Relaxed structures from a DFT study of interstitial H in a stack of amorphous HfO2 between Ru(0001) electrodes

They can include metastable forms and reference structures, such as a clean host or a free molecule. Learned potentials proposed many of the starting structures, and made any amorphous part.

A periodic cell (HHf43O86Ru75), relaxed in r2SCAN:
205
Lattice="9.7515 0 0 0.3751 9.7442 0 0.8912 0.2495 27.3937" pbc="T T T"
Ru 9.451 0.336 0.035
Ru 2.299 0.973 0.04
Ru 7.56 2.299 0.04
Ru 5.746 4.181 0.013
Ru 9.063 7.407 0.022
Ru 1.922 8.135 0
Ru 0.391 2.842 0.113
Ru 8.296 4.814 0.06
Ru 3.818 0.501 2.041
Ru 6.434 1.156 2.031
Ru 4.562 3.114 2.03
Ru 2.689 5.088 1.989
Ru 5.305 5.738 2.002
Ru 7.928 6.359 2.044
Ru 0.815 7 2.028
Ru 3.449 7.658 2
Ru 6.074 8.314 1.994
Ru 9.062 1.797 2.123
Ru 1.933 2.457 2.14
Ru 7.193 3.746 2.13
Ru 9.824 4.423 2.113
Ru 8.679 8.952 2.058
Ru 1.572 9.607 2.057
Ru 9.43 0.283 4.226
Ru 2.327 0.936 4.209
Ru 4.951 1.588 4.179
Ru 7.561 2.223 4.213
Ru 0.434 2.894 4.218
Ru 3.063 3.592 4.175
Ru 5.675 4.239 4.175
Ru 8.323 4.862 4.203
Ru 1.215 5.518 4.201
Ru 3.823 6.154 4.182
Ru 6.432 6.808 4.187
Ru 9.072 7.45 4.206
Ru 1.945 8.095 4.204
Ru 4.574 8.744 4.188
Ru 7.183 9.393 4.196
Ru 1.945 2.467 6.313
Ru 4.558 3.116 6.262
Ru 7.17 3.749 6.299
Ru 9.813 4.421 6.335
Ru 2.697 5.08 6.331
Ru 7.943 6.34 6.337
Ru 3.436 7.668 6.342
Ru 3.809 0.497 6.352
Ru 6.44 1.17 6.357
Ru 9.053 1.803 6.377
Ru 5.317 5.74 6.359
Ru 0.811 7.025 6.369
Ru 6.042 8.319 6.366
Ru 8.67 8.959 6.383
Ru 1.549 9.618 6.354
Ru 3.105 3.563 8.291
Ru 2.307 0.966 8.442
Ru 4.931 1.659 8.362
Ru 7.511 2.276 8.389
Ru 0.519 2.888 8.375
Ru 5.655 4.207 8.406
Ru 8.322 4.775 8.352
Ru 6.5 6.849 8.425
Ru 9.047 7.392 8.405
Ru 1.946 8.134 8.388
Ru 4.511 8.77 8.433
Ru 7.1 9.467 8.445
Ru 9.405 0.236 8.498
Ru 1.197 5.498 8.46
Ru 3.807 6.149 8.489
H 5.549 4.13 10.05
O 1.628 2.081 10.145
O 8.774 3.482 10.255
O 7.636 7.029 10.326
O 6.477 0.244 10.526
O 1.271 5.27 10.617
O 3.703 5.913 10.749
O 9.197 0.172 10.795
Hf 2.133 7.272 10.942
Hf 8.936 5.473 10.999
Hf 2.783 3.742 11.114
Hf 5.698 6.171 11.091
Hf 4.513 0.174 11.214
Hf 9.686 2.041 11.289
Hf 8.118 8.7 11.533
O 4.096 2.123 11.576
O 7.074 4.873 11.695
O 9.916 7.341 11.656
O 3.017 9.011 11.691
O 5.844 8.097 11.839
O 1.247 3.204 12.3
O 3.549 4.224 12.904
O 9.241 4.906 12.984
O 2.266 6.984 13.128
O 5.372 6.025 13.179
O 8.002 7.079 13.181
O 4.508 0.28 13.341
O 9.175 1.778 13.333
O 7.631 9.505 13.374
Hf 4.393 2.446 13.729
O 6.259 3.071 13.729
Hf 7.256 4.767 13.76
Hf 10.047 6.657 13.768
Hf 2.847 9.269 13.785
O 2.274 1.544 13.902
Hf 6.21 7.927 13.92
Hf 0.852 2.947 14.345
Hf 3.596 5.834 14.3
O 10.465 8.763 14.383
O 1.515 4.998 14.592
O 4.263 7.907 14.612
Hf 8.406 0.594 14.823
O 6.756 6.156 15.204
O 8.647 3.902 15.268
O 4.242 4.201 15.284
O 4.39 1.599 15.691
O 9.572 6.611 15.803
O 6.458 8.67 15.865
O 2.7 9.459 15.877
O 9.894 1.554 15.969
O 7.311 1.545 16.21
O 2.602 6.76 16.173
O 1.943 3.122 16.267
Hf 1.139 8.338 16.537
O 8.87 8.933 16.478
Hf 4.676 9.462 16.472
Hf 1.352 5.117 16.672
Hf 7.618 7.077 16.752
Hf 4.042 3.157 16.964
Hf 7.969 3.372 17.061
O 5.952 3.578 17.697
O 5.343 6.523 17.672
Hf 1.009 1.93 17.824
O 3.098 4.788 17.837
Hf 7.474 0.28 17.95
O 9.941 3.934 17.939
O 7.87 5.365 17.859
O 5.51 0.665 17.981
O 1.02 6.674 18.08
O 3.89 8.779 18.158
O 1.079 9.617 18.177
O 3.028 1.804 18.263
Hf 3.361 6.814 18.367
O 8.523 1.963 18.486
O 7.501 8.109 18.514
Hf 6.029 5.206 18.985
Hf 4.342 0.78 19.653
Hf 9.611 5.509 19.7
O 4.319 6.046 20.043
O 2.449 7.573 20.041
O 8.64 9.753 20.069
O 7.359 6.143 20.229
Hf 1.039 9.009 20.212
O 1.567 4.824 20.303
O 10.421 1.576 20.407
O 8.482 3.944 20.373
O 5.557 8.754 20.408
O 9.528 7.429 20.453
O 6.162 1.449 20.626
O 5.642 4.072 20.653
Hf 7.48 8.11 20.699
Hf 8.351 1.998 20.813
O 3.216 9.731 20.791
O 3.617 2.468 20.877
Hf 3.24 4.556 21.291
Hf 4.034 7.776 21.381
Hf 7.043 5.029 21.979
Hf 2.022 1.445 22.064
Hf 5.337 2.426 22.223
O 5.911 6.854 22.178
O 1.244 9.286 22.222
O 2.966 6.238 22.422
O 7.322 3.03 22.459
O 8.896 5.668 22.485
O 2.029 3.447 22.698
O 7.724 8.591 22.742
O 8.89 1.288 22.751
O 4.776 4.247 22.926
O 3.987 1.157 22.996
O 4.086 8.341 23.364
Hf 9.444 9.114 23.578
O 6.958 5.34 24.095
O 10.382 7.403 24.076
Hf 6.188 7.469 24.126
O 1.725 1.283 24.154
Hf 2.653 6.901 24.296
Hf 7.999 2.23 24.371
O 5.994 2.362 24.434
Hf 9.134 5.793 24.428
O 9.368 3.68 24.474
Hf 3.547 0.238 24.744
Hf 1.652 3.257 24.707
Hf 5.339 4.294 24.945
O 4.602 6.304 25.041
O 1.603 5.336 25.067
O 8.471 0.427 25.192
O 7.943 7.374 25.184
O 5.69 9.1 25.248
O 3.56 3.489 25.309
O 2.62 8.592 25.388
Ru 2.001 5.684 27.323
Ru 4.699 6.367 27.279
Ru 7.418 7.04 27.284
Ru 5.491 9.024 27.325
Ru 8.143 9.701 27.324
Ru 5.853 1.884 27.352
Ru 3.873 3.744 27.385
